Relaxed point defects in YZrGe2 (Cmcm)

Each is one defect in a periodic cell, named by the atoms that it adds and removes. Nearby atoms may have rearranged, and its site needn't be the most stable one. Unless it was free, the lattice is the bulk crystal's, which may come from another functional.

One Y vacancy (Ge24Y11Zr12), relaxed in r2SCAN+rVV10:
47
Lattice="-6.2243 -6.2342 6.3542 -6.2243 6.2342 6.3542 -6.2243 6.2342 -6.3542" pbc="T T T"
Ge -8.314 4.844 -3.49
Ge -8.224 7.565 -2.97
Y -6.224 5.634 -1.685
Zr -8.318 2.762 -1.58
Zr -4.131 2.762 -1.58
Y -10.367 5.621 -1.599
Zr -10.355 8.996 -1.597
Ge -6.224 1.405 -0.308
Ge -8.301 7.619 -0.329
Ge -10.448 1.331 -0.207
Ge -2 1.331 -0.207
Ge -12.449 4.845 0.303
Ge -8.286 4.863 0.275
Y -8.263 0.642 1.589
Y -4.186 0.642 1.589
Zr -10.368 3.459 1.589
Zr -6.224 3.492 1.589
Y -10.364 6.869 1.589
Zr -12.449 9.743 1.589
Ge -10.359 -1.39 2.864
Ge -6.224 -1.385 2.897
Ge -12.449 4.845 2.874
Ge -8.286 4.863 2.902
Ge -10.448 1.331 3.385
Ge -6.224 1.405 3.486
Ge -8.301 7.619 3.506
Ge -12.449 7.657 3.462
Zr -12.449 2.754 4.733
Zr -6.224 -3.481 4.798
Y -8.306 -0.613 4.755
Zr -8.318 2.762 4.757
Y -14.53 5.621 4.776
Y -10.367 5.621 4.776
Y -6.224 5.634 4.862
Ge -10.372 1.385 6.026
Ge -6.224 1.423 6.069
Ge -10.387 -1.371 6.629
Ge -12.449 4.849 6.635
Ge -16.583 4.844 6.667
Ge -8.314 4.844 6.667
Zr -8.305 -2.775 7.943
Y -12.449 0.638 7.943
Y -8.309 0.634 7.943
Zr -14.5 3.473 7.943
Zr -10.397 3.473 7.943
Ge -10.387 -1.371 9.257
Ge -10.372 1.385 9.86

One Zr vacancy (Ge24Y12Zr11), relaxed in r2SCAN+rVV10:
47
Lattice="-6.2243 -6.2342 6.3542 -6.2243 6.2342 6.3542 -6.2243 6.2342 -6.3542" pbc="T T T"
Ge -8.247 4.687 -3.52
Ge -8.261 7.529 -2.919
Zr -10.277 8.99 -1.726
Y -6.224 5.505 -1.593
Y -10.395 5.619 -1.588
Zr -8.395 2.756 -1.451
Zr -4.053 2.756 -1.451
Ge -10.411 1.295 -0.258
Ge -2.037 1.295 -0.258
Ge -6.224 1.403 -0.308
Ge -8.305 7.589 -0.298
Ge -12.449 4.877 0.302
Ge -8.34 4.878 0.309
Y -12.449 0.395 1.589
Y -8.296 0.596 1.589
Y -4.152 0.596 1.589
Zr -10.408 3.435 1.589
Zr -6.224 3.484 1.589
Y -10.497 7.003 1.589
Ge -10.426 -1.547 2.834
Ge -6.224 -1.385 2.912
Ge -12.449 4.877 2.875
Ge -8.34 4.878 2.868
Ge -10.411 1.295 3.435
Ge -6.224 1.403 3.485
Ge -8.305 7.589 3.476
Ge -12.449 8.031 3.469
Zr -8.395 2.756 4.628
Zr -12.449 2.717 4.733
Zr -6.224 -3.517 4.798
Y -8.278 -0.615 4.766
Y -6.224 5.505 4.77
Y -14.502 5.619 4.765
Y -10.395 5.619 4.765
Ge -10.368 1.354 6.056
Ge -6.224 1.797 6.062
Ge -12.449 4.849 6.619
Ge -10.333 -1.356 6.663
Ge -16.65 4.687 6.697
Ge -8.247 4.687 6.697
Zr -8.265 -2.799 7.943
Y -12.449 0.612 7.943
Y -8.176 0.769 7.943
Zr -14.424 3.46 7.943
Zr -10.474 3.46 7.943
Ge -10.333 -1.356 9.222
Ge -10.368 1.354 9.83

One Ge vacancy (Ge23Y12Zr12), relaxed in r2SCAN+rVV10:
47
Lattice="-6.2243 -6.2342 6.3542 -6.2243 6.2342 6.3542 -6.2243 6.2342 -6.3542" pbc="T T T"
Ge -8.324 4.865 -3.456
Ge -8.317 7.584 -2.861
Zr -8.293 2.756 -1.599
Zr -4.156 2.756 -1.599
Y -10.457 5.583 -1.558
Y -6.224 5.585 -1.566
Zr -10.374 9.008 -1.581
Ge -10.385 1.42 -0.304
Ge -6.224 1.403 -0.291
Ge -2.064 1.42 -0.304
Ge -8.334 7.595 -0.281
Ge -8.342 4.857 0.294
Y -8.296 0.638 1.586
Y -4.152 0.638 1.586
Y -12.449 0.666 1.582
Zr -6.224 3.505 1.569
Y -10.429 6.846 1.576
Zr -12.449 9.739 1.589
Zr -10.324 3.426 1.681
Ge -12.449 4.738 2.7
Ge -10.348 -1.37 2.899
Ge -6.224 -1.417 2.912
Ge -8.297 4.862 2.895
Ge -8.344 7.587 3.439
Ge -10.356 1.349 3.493
Ge -6.224 1.435 3.469
Ge -12.449 7.635 3.46
Zr -6.224 -3.576 4.617
Y -14.47 5.582 4.742
Y -10.427 5.582 4.742
Y -8.216 -0.652 4.796
Zr -12.449 2.718 4.811
Zr -8.299 2.774 4.773
Y -6.224 5.615 4.762
Ge -6.224 1.362 6.044
Ge -10.339 1.361 6.073
Ge -10.331 -1.377 6.648
Ge -12.449 4.827 6.639
Ge -16.58 4.881 6.64
Ge -8.317 4.881 6.64
Y -12.449 0.627 7.94
Y -8.244 0.612 7.931
Zr -14.52 3.473 7.931
Zr -10.377 3.473 7.931
Zr -8.348 -2.809 8.035
Ge -10.376 -1.372 9.249
Ge -10.329 1.353 9.793
